Relaxed surfaces of Cs2HfCl6 (Fm-3m)

Miller indices refer to the conventional cell with roughly a = 10.2 Å. A slab's termination, or an adsorbate's site, needn't be the most stable one. Unless it was free, the lattice is the bulk crystal's, which may come from another functional.

A (111) slab (18 Cl, 6 Cs and 3 Hf atoms), relaxed in r2SCAN+rVV10:
27
Lattice="7.2681 0 0 -3.6341 6.2944 0 0 0 31.216" pbc="T T F"
Cl 0 2.019 8.234
Cl -1.886 5.285 8.234
Cl 1.886 5.285 8.234
Cs 3.634 2.098 8.276
Hf 0 0 9.612
Cl 1.727 0.997 11.062
Cl 5.541 0.997 11.062
Cl 3.634 4.3 11.062
Cs 0 4.196 11.16
Cs 0 0 14.107
Cl -1.735 3.194 14.191
Cl 1.735 3.194 14.191
Cl 0 6.2 14.191
Hf 0 4.196 15.608
Cl 0 2.193 17.025
Cl -1.735 5.198 17.025
Cl 1.735 5.198 17.025
Cs 3.634 2.098 17.109
Cs 0 4.196 20.056
Cl 1.907 1.101 20.154
Cl 5.361 1.101 20.154
Cl 3.634 4.092 20.154
Hf 3.634 2.098 21.604
Cs 0 0 22.94
Cl 3.634 0.079 22.982
Cl 1.886 3.108 22.982
Cl 5.382 3.108 22.982

A (331) slab (30 Cl, 10 Cs and 5 Hf atoms), relaxed in r2SCAN+rVV10:
45
Lattice="7.2681 0 0 3.6341 15.8405 0 0 0 29.1842" pbc="T T F"
Cl 1.778 1.28 8.19
Cl 5.49 1.28 8.19
Cl 7.268 4.07 9.31
Cs 3.634 4.13 9.354
Hf 7.268 1.664 9.781
Cl 3.634 15.13 10.443
Cl 1.888 7.109 10.527
Cl 5.381 7.109 10.527
Cs 7.268 15.177 10.511
Cl 1.713 2.077 11.552
Cl 5.555 2.077 11.552
Cl 3.634 9.914 11.68
Cs 7.268 9.904 11.741
Hf 3.634 7.514 12.185
Cs 7.268 4.976 12.821
Cl 3.634 5.13 12.782
Cl 5.542 12.948 12.891
Cl 8.994 12.948 12.891
Cl 1.905 7.897 13.904
Cl 5.363 7.897 13.904
Cs 7.268 0.05 13.964
Cl 7.268 15.731 14.046
Hf 7.268 13.339 14.592
Cl 7.268 10.948 15.138
Cs 3.634 10.788 15.22
Cl 1.729 2.941 15.28
Cl 5.539 2.941 15.28
Cl 5.542 13.73 16.293
Cl 8.994 13.73 16.293
Cl 7.268 5.708 16.403
Cs 3.634 5.862 16.363
Hf 7.268 3.324 16.999
Cs 3.634 0.934 17.443
Cl 7.268 0.924 17.504
Cl 5.347 8.761 17.632
Cl 9.189 8.761 17.632
Cl 1.746 3.73 18.657
Cl 5.522 3.73 18.657
Cl 3.634 11.549 18.741
Cs 7.268 11.502 18.674
Hf 3.634 9.174 19.403
Cs 7.268 6.708 19.83
Cl 3.634 6.768 19.874
Cl 5.412 9.558 20.994
Cl 9.124 9.558 20.994

A (110) slab (18 Cl, 6 Cs and 3 Hf atoms), relaxed in r2SCAN+rVV10:
27
Lattice="7.2681 0 0 0 10.2787 0 0 0 27.1124" pbc="T T F"
Cl 1.779 0 8.193
Cl 5.489 0 8.193
Hf 0 0 9.831
Cl 0 2.457 9.927
Cl 0 7.822 9.927
Cs 3.634 2.445 9.996
Cs 3.634 7.834 9.996
Cl 1.712 0 11.648
Cl 5.556 0 11.648
Cl 1.907 5.139 11.811
Cl 5.361 5.139 11.811
Cs 0 2.521 13.556
Cl 3.634 2.687 13.556
Hf 3.634 5.139 13.556
Cl 3.634 7.592 13.556
Cs 0 7.758 13.556
Cl 1.907 5.139 15.302
Cl 5.361 5.139 15.302
Cl 1.712 0 15.465
Cl 5.556 0 15.465
Cs 3.634 2.445 17.117
Cs 3.634 7.834 17.117
Cl 0 2.457 17.186
Cl 0 7.822 17.186
Hf 0 0 17.281
Cl 1.779 0 18.919
Cl 5.489 0 18.919

A (100) slab (18 Cl, 6 Cs and 3 Hf atoms), relaxed in r2SCAN+rVV10:
27
Lattice="7.2681 0 0 0 7.2681 0 0 0 31.798" pbc="T T F"
Cl 3.634 3.634 8.24
Cs 3.634 0 8.477
Cl 1.904 1.896 10.735
Cl 5.364 1.896 10.735
Hf 3.634 3.634 10.714
Cl 1.904 5.372 10.735
Cl 5.364 5.372 10.735
Cl 3.634 3.634 13.169
Cs 3.634 0 13.337
Cs 0 3.634 13.29
Cl 0 0 13.444
Hf 0 0 15.899
Cl 1.733 1.737 15.899
Cl 5.535 1.737 15.899
Cl 1.733 5.531 15.899
Cl 5.535 5.531 15.899
Cl 0 0 18.354
Cs 3.634 0 18.461
Cs 0 3.634 18.508
Cl 3.634 3.634 18.629
Cl 1.904 1.896 21.063
Cl 5.364 1.896 21.063
Hf 3.634 3.634 21.084
Cl 1.904 5.372 21.063
Cl 5.364 5.372 21.063
Cs 3.634 0 23.321
Cl 3.634 3.634 23.558

A (111) slab (24 Cl, 8 Cs and 4 Hf atoms), relaxed in r2SCAN+rVV10 with the first 10 atoms held:
36
Lattice="7.2681 0 0 -3.6341 6.2944 0 0 0 37.1503" pbc="T T F"
Hf 0 4.196 15.608
Cl 0 2.196 17.022
Cl -1.732 5.196 17.022
Cl 1.732 5.196 17.022
Cs 3.634 2.098 17.092
Cl 1.902 1.098 20.128
Cl 5.366 1.098 20.128
Cl 3.634 4.098 20.128
Cs 0 4.196 20.059
Hf 3.634 2.098 21.542
Cl 0 2.019 8.234
Cl -1.886 5.285 8.234
Cl 1.886 5.285 8.234
Cs 3.634 2.098 8.276
Hf 0 0 9.612
Cl 1.727 0.997 11.062
Cl 5.541 0.997 11.062
Cl 3.634 4.3 11.062
Cs 0 4.196 11.16
Cs 0 0 14.107
Cl -1.735 3.194 14.191
Cl 1.735 3.194 14.191
Cl 0 6.2 14.191
Cs 0 0 23.044
Cl 3.634 0.095 22.959
Cl 1.899 3.1 22.959
Cl 5.369 3.1 22.959
Cs 3.634 2.098 25.99
Cl 0 1.994 26.088
Cl -1.907 5.297 26.088
Cl 1.907 5.297 26.088
Hf 0 0 27.538
Cl 1.748 1.009 28.916
Cl 5.52 1.009 28.916
Cs 0 4.196 28.875
Cl 3.634 4.276 28.916
